Relaxed structures from a DFT study of these cases:
- the reaction O-H* + Hf(MeCp)2Me(OMe) → O-Hf(MeCp)2Me* + MeOH (Hf(MeCp)2Me(OMe) = methoxo(methyl)bis(methylcyclopentadienyl)hafnium) at a full inhibitor layer of (dimethylamino)trimethylsilane (bound by SiMe3(NMe2) + H* → SiC3H9* + C2H7N; 2.8 per nm²), less one molecule per cell, on amorphous SiO2 with 4.1 OH per nm²
- methoxo(methyl)bis(methylcyclopentadienyl)hafnium adsorbed on a full inhibitor layer of (dimethylamino)trimethylsilane (bound by SiMe3(NMe2) + H* → SiC3H9* + C2H7N; 2.8 per nm²), less one molecule per cell, on amorphous SiO2 with 4.1 OH per nm²
- the reaction O-H* + Hf(MeCp)2Me(OMe) → O-Hf(MeCp)2(OMe)* + CH4 (Hf(MeCp)2Me(OMe) = methoxo(methyl)bis(methylcyclopentadienyl)hafnium) at a full inhibitor layer of (dimethylamino)trimethylsilane (bound by SiMe3(NMe2) + H* → SiC3H9* + C2H7N; 2.8 per nm²), less one molecule per cell, on amorphous SiO2 with 4.1 OH per nm²
- the reaction O-[C3H9Si]* + Hf(MeCp)2Me(OMe) → O-Hf(MeCp)2(OMe)* + [C3H9Si]Me (Hf(MeCp)2Me(OMe) = methoxo(methyl)bis(methylcyclopentadienyl)hafnium) at a full inhibitor layer of (dimethylamino)trimethylsilane (bound by SiMe3(NMe2) + H* → SiC3H9* + C2H7N; 2.8 per nm²), less one molecule per cell, on amorphous SiO2 with 4.1 OH per nm²
- the reaction O-[C3H9Si]* + Hf(MeCp)2Me(OMe) → O-Hf(MeCp)2(OMe)* + [C3H9Si]Me (Hf(MeCp)2Me(OMe) = methoxo(methyl)bis(methylcyclopentadienyl)hafnium) at a full inhibitor layer of (dimethylamino)trimethylsilane (bound by SiMe3(NMe2) + H* → SiC3H9* + C2H7N; 2.8 per nm²) on amorphous SiO2 with 4.1 OH per nm²
- the reaction O-H* + Hf(MeCp)2Me(OMe) → O-Hf(MeCp)2Me* + MeOH (Hf(MeCp)2Me(OMe) = methoxo(methyl)bis(methylcyclopentadienyl)hafnium) at a full inhibitor layer of (dimethylamino)trimethylsilane (bound by SiMe3(NMe2) + H* → SiC3H9* + C2H7N; 2.8 per nm²) on amorphous SiO2 with 4.1 OH per nm²
- methoxo(methyl)bis(methylcyclopentadienyl)hafnium adsorbed on a full inhibitor layer of (dimethylamino)trimethylsilane (bound by SiMe3(NMe2) + H* → SiC3H9* + C2H7N; 2.8 per nm²) on amorphous SiO2 with 4.1 OH per nm²
- the reaction O-H* + Hf(MeCp)2Me(OMe) → O-Hf(MeCp)2(OMe)* + CH4 (Hf(MeCp)2Me(OMe) = methoxo(methyl)bis(methylcyclopentadienyl)hafnium) at a full inhibitor layer of (dimethylamino)trimethylsilane (bound by SiMe3(NMe2) + H* → SiC3H9* + C2H7N; 2.8 per nm²) on amorphous SiO2 with 4.1 OH per nm²

They can include metastable forms and reference structures, such as a clean host or a free molecule. Learned potentials proposed many of the starting structures, and made any amorphous part.

A slab (C25H60HfO60Si33), relaxed in r2SCAN+rVV10 with the first 34 atoms held:
179
Lattice="12.0481 0 0 -0.1842 12.0409 0 0 0 30" pbc="T T F"
H 6.495 8.504 6
H 1.397 2.37 6.221
H 5.891 4.253 6.189
H 11.44 11.547 6.236
O 0.269 11.591 6.618
O 0.771 2.226 6.933
O 8.161 3.645 7.092
H 10.633 4.226 7.212
Si 6.606 3.958 7.436
Si 6.571 8.685 7.449
Si 0.771 0.764 7.654
O 7.192 10.182 7.744
H 2.94 4.14 7.884
Si 9.444 3.98 8.027
O 5.941 2.668 8.148
O 7.549 7.546 8.092
O 5.076 8.57 8.086
O 2.237 0.405 8.21
O 6.488 5.182 8.481
O 9.145 0.083 8.704
O 11.695 0.874 8.784
O 9.067 5.368 8.81
O 3.884 10.753 8.875
O 9.703 2.679 8.951
Si 7.654 6.183 8.968
Si 7.948 10.878 9.001
Si 3.326 0.06 9.346
Si 10.2 1.178 9.301
Si 4.285 9.267 9.312
O 8.806 9.659 9.647
O 2.968 8.441 9.835
O 6.863 11.426 10.101
O 5.329 9.28 10.562
O 2.308 11.819 10.685
Si 3.025 4.314 9.324
O 3.035 5.907 9.472
Si 5.352 2.507 9.64
O 4.466 1.161 9.657
O 4.378 3.736 10
O 1.783 3.639 10.113
O 7.423 6.396 10.594
Si 2.832 7.031 10.585
O 6.61 2.596 10.651
O 10.377 1.123 10.907
Si 9.16 9.49 11.234
O 1.375 6.785 11.277
O 10.604 10.131 11.503
O 11.757 3.328 11.575
Si 1.327 3.368 11.642
O 4.102 7.05 11.607
O 9.087 3.21 11.739
Si 7.094 11.511 11.698
O 9.041 7.979 11.781
Si 7.645 2.444 11.868
Si 10.499 2.385 11.92
Si 4.981 8.398 11.92
O 7.994 0.876 12.031
Si 1.98 0.336 12.102
O 1.971 1.964 12.143
Si 7.723 7.059 12.072
O 8.087 10.325 12.097
O 0.271 11.949 12.343
O 6.408 7.934 12.506
O 1.785 4.621 12.604
O 5.787 11.423 12.638
Si 1.213 6.151 12.777
Si 11.315 10.78 12.8
O 4.033 9.286 12.882
H 4.522 2.744 13.079
O 7.007 2.928 13.25
O 2.733 11.654 13.203
O 0.172 9.548 13.344
O 8.025 6.148 13.386
O 10.686 1.953 13.457
O 11.86 5.988 13.584
O 1.919 7.349 13.647
H 9.305 3.93 13.712
H 5.64 5.384 13.713
O 10.235 11.461 13.819
Si 3.38 10.348 13.914
H 3.105 3.303 13.952
C 4.048 2.767 14.06
H 4.037 5.773 14.298
Si 1.113 8.635 14.286
Si 5.888 11.492 14.282
H 3.814 1.752 14.368
Si 10.098 0.879 14.531
O 9.109 4.128 14.634
C 5.033 5.455 14.618
Si 7.157 2.167 14.691
O 6.082 0.966 14.75
O 8.578 1.383 14.847
O 2.269 9.614 14.84
O 7.195 10.742 14.779
Si 8.622 5.67 14.864
H 9.432 8.966 14.912
O 4.539 10.852 14.9
H 6.116 8.231 15.044
H 1.603 0.429 15.077
Si 11.527 6.502 15.122
H 5.463 6.228 15.248
O 9.939 6.574 15.176
Si 4.947 3.752 15.348
O 0.096 8 15.36
H 1.446 2.102 15.598
O 6.502 3.209 15.739
C 9.285 9.391 15.905
O 10.807 0.884 15.962
C 1.537 1.074 15.956
H 9.874 10.304 15.957
C 6.265 8.494 16.094
Si 7.522 9.855 16.14
O 7.77 5.725 16.225
H 3.21 6.343 16.173
O 0.169 5.632 16.302
H 2.828 3.544 16.44
H 2.48 0.977 16.495
H 2.491 7.911 16.542
H 5.301 8.818 16.493
H 0.013 10.137 16.514
H 6.586 7.594 16.603
H 9.675 8.694 16.638
C 3.847 3.543 16.827
Si 0.055 0.565 16.944
H 8.589 2.487 16.942
H 10.534 4.307 16.881
C 2.689 6.915 16.937
H 4.014 2.56 17.277
H 5.069 5.95 17.408
C -0.013 10.804 17.373
H 3.894 4.29 17.606
Si 1.134 6.142 17.591
C 7.324 10.961 17.631
H 8.005 11.815 17.555
C 9.955 4.031 17.745
H 6.304 11.347 17.714
C 8.923 3.072 17.779
H 3.363 7.052 17.784
H 0.91 10.647 17.94
H 9.953 7.172 17.955
H 11.203 10.49 18.008
H -0.058 8.285 18.079
H 1.632 3.749 18.19
Hf 7.912 5.335 18.219
H 11.821 2.54 18.448
C 5.526 5.898 18.378
H 8.502 8.073 18.408
C 11.879 1.46 18.552
C 9.096 7.182 18.629
H 7.559 10.435 18.561
C 1.485 4.692 18.709
C 0.399 7.484 18.658
H 6.136 8.003 18.729
H 6.727 1.707 18.783
H 5.416 3.727 18.912
H 10.952 1.131 19.031
C 8.432 2.967 19.099
C 10.108 4.536 19.055
C 5.749 4.723 19.146
C 6.105 6.978 19.064
H 0.658 1.22 19.226
H 1.247 7.922 19.197
H 2.405 4.906 19.263
H 0.693 4.547 19.442
H 10.798 5.296 19.371
H 11.729 7.149 19.402
C 7.427 1.973 19.577
H 9.481 7.296 19.644
H 7.926 1.049 19.884
C 9.171 3.887 19.887
C 6.442 5.114 20.318
C 6.678 6.499 20.269
H 6.858 2.334 20.434
H 9.046 4.058 20.946
H 7.729 8.251 20.915
H 6.742 4.461 21.122
C 7.321 7.329 21.328
H 8.131 6.792 21.825
H 6.59 7.603 22.094

A slab (C23H56HfO61Si32), relaxed in r2SCAN+rVV10 with the first 34 atoms held:
173
Lattice="12.0481 0 0 -0.1842 12.0409 0 0 0 32.5" pbc="T T F"
H 6.495 8.504 6
H 1.397 2.37 6.221
H 5.891 4.253 6.189
H 11.44 11.547 6.236
O 0.269 11.591 6.618
O 0.771 2.226 6.933
O 8.161 3.645 7.092
H 10.633 4.226 7.212
Si 6.606 3.958 7.436
Si 6.571 8.685 7.449
Si 0.771 0.764 7.654
O 7.192 10.182 7.744
H 2.94 4.14 7.884
Si 9.444 3.98 8.027
O 5.941 2.668 8.148
O 7.549 7.546 8.092
O 5.076 8.57 8.086
O 2.237 0.405 8.21
O 6.488 5.182 8.481
O 9.145 0.083 8.704
O 11.695 0.874 8.784
O 9.067 5.368 8.81
O 3.884 10.753 8.875
O 9.703 2.679 8.951
Si 7.654 6.183 8.968
Si 7.948 10.878 9.001
Si 3.326 0.06 9.347
Si 10.2 1.178 9.301
Si 4.285 9.267 9.312
O 8.806 9.659 9.647
O 2.968 8.441 9.835
O 6.863 11.426 10.101
O 5.329 9.28 10.562
O 2.308 11.819 10.685
Si 3.011 4.304 9.328
O 3.038 5.9 9.457
O 4.472 1.16 9.662
Si 5.357 2.515 9.659
O 4.371 3.739 9.99
O 1.791 3.626 10.153
O 7.307 6.455 10.522
Si 2.861 7.022 10.574
O 6.539 2.638 10.769
O 10.336 1.098 10.907
Si 9.222 9.48 11.203
O 1.417 6.783 11.272
O 10.706 10.026 11.443
O 11.741 3.268 11.572
O 4.141 7.038 11.587
Si 1.308 3.333 11.675
O 9.025 7.967 11.71
Si 7.118 11.466 11.718
O 9.042 3.178 11.753
Si 10.452 2.365 11.925
Si 4.977 8.405 11.921
Si 7.601 2.457 11.975
Si 7.69 7.079 11.953
Si 2.003 0.311 12.126
O 7.893 0.872 12.077
O 8.214 10.366 12.087
O 1.992 1.943 12.201
O 0.311 11.866 12.358
O 6.418 7.96 12.53
O 1.715 4.59 12.65
Si 1.178 6.134 12.746
Si 11.394 10.648 12.768
O 5.92 11.186 12.777
O 3.986 9.252 12.878
O 8.02 5.965 13.061
O 2.752 11.637 13.248
O 11.719 6.138 13.34
O 0.232 9.41 13.315
O 10.688 1.853 13.429
O 7.085 2.858 13.459
O 1.93 7.229 13.706
O 10.287 11.277 13.786
Si 3.351 10.296 13.946
Si 1.123 8.521 14.33
Si 5.93 11.299 14.42
Si 10.216 0.707 14.469
H 4.356 3.315 14.647
Si 8.366 6.117 14.652
O 6.095 0.824 14.794
O 8.677 1.1 14.832
Si 7.279 1.916 14.783
H 5.155 4.886 14.787
O 9.739 6.971 14.813
H 6.679 7.555 14.807
Si 11.29 6.541 14.88
O 2.253 9.537 14.876
H 1.764 1.605 15.049
O 4.519 10.726 14.957
H 0.912 3.161 15.118
O 7.115 10.499 15.146
C 4.611 4.119 15.344
O 8.69 4.738 15.39
O 7.127 6.905 15.36
O 0.079 7.876 15.381
C 1.329 2.352 15.72
H 8.011 4.122 15.723
H 3.672 4.556 15.688
O 11.07 0.706 15.813
O 11.678 5.318 15.843
O 7.042 2.838 16.092
H 2.616 6.765 16.098
H 2.153 2.759 16.309
H 9.372 8.691 16.287
H 9.988 10.345 16.356
H 4.296 6.791 16.614
Si 0.047 1.553 16.803
Si 5.618 3.463 16.765
H 11.67 5.511 16.816
C 9.277 9.646 16.802
Si 7.556 10.316 16.754
C 3.275 7.036 16.922
H 4.427 1.293 17.021
H 10.467 3.366 17.049
H 3.234 8.117 17.053
H 6.296 8.2 17.155
H 8.496 0.582 17.345
H 1.673 4.628 17.341
H 1.225 11.607 17.338
H 6.663 5.61 17.437
H 5.315 9.63 17.525
H 6.751 0.413 17.563
C 6.318 9.199 17.59
C 4.696 2.127 17.673
C 11.032 2.745 17.749
C 7.523 11.942 17.664
H 9.595 5.4 17.771
H 11.894 8.992 17.756
H 9.567 9.513 17.848
C 0.856 0.308 17.921
C 6.211 4.76 17.952
H 3.775 2.556 18.075
H 9.752 7.139 18.079
C 2.183 5.062 18.189
C 2.917 6.276 18.156
H 10.319 2.198 18.372
H 11.597 3.418 18.398
O 11.461 5.998 18.397
C 10.052 6.145 18.428
H 5.269 1.741 18.518
H -0.057 11.812 18.531
H 1.569 0.789 18.597
H 6.958 4.329 18.627
H 5.384 5.13 18.562
H 6.571 9.1 18.649
H 2.374 9.25 18.596
H 7.67 11.736 18.73
C 0.181 8.952 18.783
C 1.516 9.062 19.222
H 9.668 5.996 19.442
C 2.186 4.564 19.509
C 3.38 6.514 19.478
Hf 0.856 6.703 19.574
H 3.983 7.357 19.783
H 1.686 3.673 19.856
H 10.351 8.573 19.928
C 11.421 8.721 19.923
C 2.927 5.467 20.31
C 1.529 8.895 20.63
C 0.199 8.707 21.073
H -0.051 4.645 21.245
H 2.401 8.935 21.268
H 3.097 5.376 21.373
C 0 5.727 21.403
H 11.024 6.08 21.568
H 0.544 5.888 22.339
C 11.793 8.652 22.491
H 10.87 8.084 22.599
H 11.604 9.665 22.856
H 0.497 8.202 23.138

A slab (C23H56HfO61Si32), relaxed in r2SCAN+rVV10 with the first 34 atoms held:
173
Lattice="12.0481 0 0 -0.1842 12.0409 0 0 0 32.5" pbc="T T F"
H 6.495 8.504 6
H 1.397 2.37 6.221
H 5.891 4.253 6.189
H 11.44 11.547 6.236
O 0.269 11.591 6.618
O 0.771 2.226 6.933
O 8.161 3.645 7.092
H 10.633 4.226 7.212
Si 6.606 3.958 7.436
Si 6.571 8.685 7.449
Si 0.771 0.764 7.654
O 7.192 10.182 7.744
H 2.94 4.14 7.884
Si 9.444 3.98 8.027
O 5.941 2.668 8.148
O 7.549 7.546 8.092
O 5.076 8.57 8.086
O 2.237 0.405 8.21
O 6.488 5.182 8.481
O 9.145 0.083 8.704
O 11.695 0.874 8.784
O 9.067 5.368 8.81
O 3.884 10.753 8.875
O 9.703 2.679 8.951
Si 7.654 6.183 8.968
Si 7.948 10.878 9.001
Si 3.326 0.06 9.347
Si 10.2 1.178 9.301
Si 4.285 9.267 9.312
O 8.806 9.659 9.647
O 2.968 8.441 9.835
O 6.863 11.426 10.101
O 5.329 9.28 10.562
O 2.308 11.819 10.685
Si 3.015 4.3 9.327
O 3.044 5.897 9.448
O 4.472 1.16 9.661
Si 5.358 2.515 9.657
O 4.375 3.74 9.991
O 1.799 3.613 10.152
O 7.287 6.451 10.515
Si 2.864 7.017 10.565
O 6.544 2.638 10.76
O 10.336 1.097 10.907
Si 9.207 9.477 11.213
O 1.417 6.771 11.254
O 10.689 10.006 11.505
O 11.737 3.272 11.552
O 4.14 7.036 11.581
O 9.043 3.186 11.749
Si 1.304 3.321 11.67
O 9.004 7.959 11.703
Si 7.112 11.478 11.719
Si 10.451 2.37 11.917
Si 7.667 7.076 11.943
Si 4.972 8.404 11.918
Si 7.601 2.463 11.968
Si 1.991 0.291 12.13
O 7.903 0.88 12.068
O 8.196 10.365 12.092
O 1.967 1.925 12.208
O 0.306 11.829 12.365
O 6.409 7.964 12.53
O 1.711 4.578 12.644
Si 1.184 6.125 12.728
Si 11.38 10.636 12.825
O 5.908 11.23 12.779
O 3.992 9.256 12.876
O 7.975 5.949 13.048
O 11.719 6.146 13.31
O 2.73 11.614 13.258
O 10.696 1.872 13.424
O 7.071 2.875 13.443
O 0.192 9.395 13.414
O 1.945 7.212 13.684
O 10.304 11.31 13.85
Si 3.353 10.282 13.955
Si 1.139 8.475 14.356
Si 5.921 11.337 14.425
Si 10.211 0.757 14.492
Si 8.342 6.167 14.622
O 9.705 7.047 14.701
O 6.08 0.861 14.814
O 8.664 1.14 14.816
Si 7.263 1.953 14.782
H 4.23 3.556 14.834
Si 11.231 6.545 14.832
H 6.628 7.564 14.824
H 5.187 5.043 14.907
O 2.28 9.486 14.883
H 1.806 1.972 15.022
O 4.515 10.745 14.955
O 7.116 10.541 15.135
O 8.73 4.803 15.388
O 7.114 6.927 15.358
O 0.131 7.754 15.406
H 0.783 3.325 15.536
C 4.63 4.319 15.507
H 8.064 4.159 15.716
O 11.378 5.292 15.842
O 11.023 0.86 15.857
C 1.344 2.456 15.887
H 10.545 4.794 15.905
H 3.783 4.842 15.959
O 7.067 2.915 16.067
H 9.245 8.591 16.338
H 1.423 11.294 16.321
H 9.957 10.207 16.355
H 2.154 2.824 16.522
Si 0.259 1.267 16.817
Si 5.699 3.575 16.833
C 9.207 9.564 16.823
Si 7.527 10.326 16.753
H 4.475 1.423 17.082
H 1.524 6.335 17.101
H 6.099 8.3 17.109
C 1.007 11.751 17.221
H 8.593 0.549 17.343
H 6.837 0.484 17.543
H 6.865 5.659 17.498
H 5.245 9.796 17.524
C 6.212 9.285 17.562
C 4.786 2.234 17.745
H 0.37 11.006 17.705
C 7.577 11.957 17.656
H 11.33 7.892 17.896
H 9.486 9.429 17.87
H 1.843 11.963 17.893
C 6.379 4.829 18.012
C 2.168 6.231 17.961
H 3.26 8.169 18.018
H 11.017 2.925 18.142
H 3.889 2.675 18.19
H 11.408 5.255 18.311
C 11.583 2.015 18.36
C 3.085 7.192 18.447
H 5.38 1.815 18.559
H 5.556 5.241 18.6
H 6.466 9.135 18.615
H 1.631 4.211 18.733
H 7.097 4.377 18.702
H 7.699 11.748 18.723
H 10.899 1.308 18.838
C 2.225 5.108 18.824
C 11.211 7.401 18.852
H 0.308 2.267 19.09
C 11.237 5.997 19.073
H 11.302 10.087 19.542
C 3.703 6.684 19.616
H 3.035 10.05 19.566
C 3.165 5.391 19.842
H 5.747 7.09 20.114
C 10.959 8.043 20.093
Hf 1.236 6.993 20.155
C 10.808 9.51 20.325
H 9.751 9.796 20.335
H 1.64 10.869 20.294
C 4.741 7.361 20.449
H 4.655 8.445 20.387
C 2.351 10.043 20.426
C 11.072 5.774 20.45
O 1.685 8.831 20.539
H 3.424 4.744 20.666
H 11.083 4.816 20.95
C 10.907 7.038 21.079
H 11.243 9.804 21.281
H 2.938 10.244 21.33
H 4.655 7.072 21.498
H 10.77 7.204 22.137
C 1.606 6.183 22.227
H 1.375 5.118 22.341
H 2.651 6.316 22.526
H 0.993 6.722 22.955

A slab (C23H56HfO61Si32), relaxed in r2SCAN+rVV10 with the first 34 atoms held:
173
Lattice="12.0481 0 0 -0.1842 12.0409 0 0 0 32.5" pbc="T T F"
H 6.495 8.504 6
H 1.397 2.37 6.221
H 5.891 4.253 6.189
H 11.44 11.547 6.236
O 0.269 11.591 6.618
O 0.771 2.226 6.933
O 8.161 3.645 7.092
H 10.633 4.226 7.212
Si 6.606 3.958 7.436
Si 6.571 8.685 7.449
Si 0.771 0.764 7.654
O 7.192 10.182 7.744
H 2.94 4.14 7.884
Si 9.444 3.98 8.027
O 5.941 2.668 8.148
O 7.549 7.546 8.092
O 5.076 8.57 8.086
O 2.237 0.405 8.21
O 6.488 5.182 8.481
O 9.145 0.083 8.704
O 11.695 0.874 8.784
O 9.067 5.368 8.81
O 3.884 10.753 8.875
O 9.703 2.679 8.951
Si 7.654 6.183 8.968
Si 7.948 10.878 9.001
Si 3.326 0.06 9.347
Si 10.2 1.178 9.301
Si 4.285 9.267 9.312
O 8.806 9.659 9.647
O 2.968 8.441 9.835
O 6.863 11.426 10.101
O 5.329 9.28 10.562
O 2.308 11.819 10.685
Si 3.01 4.304 9.329
O 3.033 5.9 9.458
O 4.472 1.16 9.662
Si 5.356 2.516 9.658
O 4.371 3.74 9.991
O 1.789 3.623 10.15
O 7.31 6.455 10.522
Si 2.859 7.022 10.575
O 6.539 2.639 10.767
O 10.336 1.098 10.907
Si 9.222 9.482 11.204
O 1.414 6.789 11.274
O 10.704 10.034 11.448
O 11.74 3.268 11.573
O 4.141 7.036 11.586
Si 1.308 3.333 11.674
O 9.028 7.968 11.711
Si 7.116 11.466 11.718
O 9.041 3.177 11.754
Si 10.452 2.365 11.926
Si 4.978 8.403 11.92
Si 7.599 2.456 11.974
Si 7.693 7.079 11.953
Si 2.005 0.31 12.127
O 7.891 0.872 12.075
O 8.212 10.366 12.088
O 1.992 1.943 12.199
O 0.314 11.864 12.368
O 6.419 7.959 12.529
O 1.718 4.591 12.646
Si 1.178 6.134 12.746
Si 11.392 10.649 12.776
O 5.919 11.185 12.777
O 3.986 9.25 12.876
O 8.026 5.965 13.061
O 2.758 11.637 13.247
O 11.719 6.138 13.341
O 0.224 9.405 13.321
O 10.687 1.852 13.429
O 7.075 2.857 13.455
O 1.929 7.228 13.707
O 10.29 11.28 13.798
Si 3.352 10.293 13.944
Si 1.119 8.518 14.334
Si 5.929 11.297 14.42
Si 10.209 0.714 14.474
H 4.346 3.339 14.631
Si 8.37 6.109 14.653
O 6.088 0.821 14.793
O 8.667 1.1 14.825
Si 7.269 1.916 14.781
H 5.164 4.9 14.784
O 9.745 6.958 14.824
H 6.691 7.554 14.813
H 1.742 1.626 14.932
Si 11.297 6.531 14.886
O 2.25 9.538 14.872
O 4.52 10.717 14.957
H 0.887 3.169 15.136
O 7.115 10.497 15.145
C 4.606 4.136 15.334
O 8.689 4.724 15.383
O 7.134 6.898 15.363
O 0.081 7.869 15.388
C 1.344 2.332 15.667
H 8.007 4.114 15.721
H 3.671 4.584 15.674
O 11.047 0.733 15.828
O 11.695 5.304 15.839
O 7.029 2.842 16.087
H 2.512 6.72 16.126
H 2.2 2.713 16.226
H 9.367 8.689 16.289
H 9.984 10.34 16.43
H 4.199 6.878 16.601
Si 0.13 1.474 16.783
Si 5.603 3.469 16.756
H 11.704 5.49 16.815
C 9.258 9.628 16.83
Si 7.54 10.307 16.759
C 3.168 7.045 16.932
H 4.42 1.291 16.999
H 3.046 8.12 17.062
H 1.269 11.448 17.058
H 6.296 8.183 17.167
H 8.473 0.579 17.338
H 10.635 3.307 17.286
H 1.715 4.55 17.409
H 6.637 5.617 17.436
H 5.281 9.606 17.464
H 6.731 0.4 17.575
C 6.287 9.193 17.577
C 0.985 0.126 17.738
C 4.68 2.126 17.654
H 9.637 5.393 17.682
C 7.508 11.934 17.667
C 11.231 2.622 17.895
C 6.188 4.763 17.95
H 11.774 8.947 17.934
H 9.512 9.46 17.881
H 3.753 2.55 18.051
H 9.78 7.101 18.135
C 2.223 5.019 18.24
C 2.894 6.268 18.177
H 1.772 0.53 18.38
O 11.49 5.944 18.391
C 10.079 6.082 18.407
H 0.103 11.617 18.374
H 5.249 1.742 18.504
H 10.548 2.05 18.53
H 11.863 3.231 18.544
H 6.934 4.336 18.626
H 5.357 5.129 18.557
H 6.502 9.124 18.648
H 2.258 9.25 18.739
H 7.668 11.732 18.731
C 0.078 8.877 18.953
H 9.678 5.849 19.399
C 1.418 9.007 19.372
C 3.376 6.544 19.484
C 2.281 4.539 19.565
Hf 0.85 6.618 19.627
H 3.943 7.419 19.766
H 1.84 3.626 19.934
H 10.281 8.39 20.111
C 11.347 8.571 20.095
C 2.994 5.487 20.339
C 1.462 8.778 20.772
H -0.057 4.459 21.155
C 0.147 8.531 21.229
H 3.194 5.417 21.398
C -0.011 5.528 21.386
H 2.344 8.816 21.397
H 11.01 5.863 21.568
H 0.529 5.628 22.333
C 11.77 8.395 22.651
H 10.875 7.782 22.752
H 11.544 9.382 23.065
H 0.506 7.951 23.265

A slab (C9H36O60Si32), relaxed in r2SCAN+rVV10 with the first 34 atoms held:
137
Lattice="12.0481 0 0 -0.1842 12.0409 0 0 0 27.5" pbc="T T F"
H 6.495 8.504 6
H 1.397 2.37 6.221
H 5.891 4.253 6.189
H 11.44 11.547 6.235
O 0.269 11.591 6.618
O 0.771 2.226 6.933
O 8.161 3.645 7.092
H 10.633 4.226 7.212
Si 6.606 3.958 7.436
Si 6.571 8.685 7.449
Si 0.771 0.764 7.654
O 7.192 10.182 7.743
H 2.94 4.14 7.884
Si 9.444 3.98 8.027
O 5.941 2.668 8.148
O 7.549 7.546 8.092
O 5.076 8.57 8.086
O 2.237 0.405 8.21
O 6.488 5.182 8.481
O 9.145 0.083 8.704
O 11.695 0.874 8.784
O 9.067 5.368 8.81
O 3.884 10.753 8.875
O 9.703 2.679 8.951
Si 7.654 6.183 8.968
Si 7.948 10.878 9
Si 3.326 0.06 9.347
Si 10.2 1.178 9.301
Si 4.285 9.267 9.312
O 8.806 9.659 9.647
O 2.968 8.441 9.835
O 6.863 11.426 10.101
O 5.329 9.28 10.562
O 2.308 11.819 10.685
Si 3.013 4.302 9.327
O 3.041 5.898 9.452
O 4.471 1.16 9.661
Si 5.356 2.515 9.656
O 4.374 3.74 9.991
O 1.796 3.615 10.149
O 7.289 6.453 10.515
Si 2.86 7.019 10.569
O 6.542 2.638 10.758
O 10.337 1.099 10.907
Si 9.212 9.479 11.212
O 1.414 6.774 11.259
O 10.693 10.013 11.501
O 11.738 3.275 11.556
O 4.138 7.038 11.584
O 9.042 3.186 11.745
Si 1.306 3.325 11.669
O 9.007 7.962 11.704
Si 7.114 11.476 11.719
Si 10.451 2.374 11.916
Si 7.671 7.078 11.943
Si 4.971 8.406 11.919
Si 7.601 2.463 11.965
Si 1.994 0.294 12.13
O 7.899 0.88 12.072
O 8.203 10.368 12.091
O 1.971 1.929 12.202
O 0.31 11.832 12.373
O 6.41 7.962 12.531
O 1.717 4.582 12.642
Si 1.185 6.129 12.737
Si 11.379 10.639 12.827
O 5.916 11.215 12.781
O 3.991 9.257 12.878
O 7.986 5.951 13.046
O 11.727 6.134 13.334
O 2.741 11.623 13.256
O 10.69 1.877 13.424
O 7.07 2.877 13.44
O 0.183 9.395 13.418
O 1.946 7.223 13.685
O 10.298 11.316 13.847
Si 3.352 10.287 13.955
Si 1.133 8.482 14.363
Si 5.928 11.325 14.427
Si 10.209 0.762 14.493
Si 8.352 6.159 14.621
H 4.242 3.521 14.672
O 9.714 7.035 14.717
O 6.084 0.852 14.804
O 8.664 1.151 14.828
Si 7.259 1.952 14.776
H 5.201 5.003 14.781
H 6.63 7.545 14.818
H 1.892 1.803 14.94
Si 11.244 6.539 14.86
O 2.27 9.505 14.883
O 4.519 10.74 14.956
O 7.122 10.535 15.146
H 0.807 3.187 15.173
C 4.609 4.288 15.359
O 8.725 4.789 15.386
O 7.116 6.91 15.355
O 0.134 7.759 15.415
C 1.372 2.407 15.688
H 8.046 4.161 15.713
H 3.737 4.821 15.749
O 11.024 0.86 15.856
H 10.569 4.777 15.926
O 11.39 5.293 15.876
O 7.027 2.917 16.058
H 2.133 2.906 16.291
H 9.281 8.617 16.334
H 9.97 10.239 16.376
H 1.335 11.289 16.558
Si 5.611 3.554 16.743
Si 0.263 1.374 16.763
C 9.23 9.581 16.836
Si 7.534 10.318 16.765
H 4.403 1.389 16.934
H 6.186 8.253 17.112
H 8.553 0.558 17.351
C 0.959 11.899 17.383
H 6.797 0.462 17.532
H 6.734 5.639 17.471
H 5.25 9.708 17.484
C 4.677 2.201 17.612
C 6.237 9.245 17.56
C 7.546 11.954 17.662
H 11.127 3.273 17.827
H 9.52 9.437 17.881
H 2 0.129 18.006
H 3.754 2.614 18.029
C 6.197 4.825 17.96
H 0.295 11.271 17.982
C 11.617 2.363 18.178
H 5.248 1.784 18.443
H 5.346 5.263 18.487
H 6.464 9.119 18.622
H 10.886 1.777 18.741
H 6.855 4.373 18.706
H 7.661 11.759 18.732
H 0.359 2.665 18.87
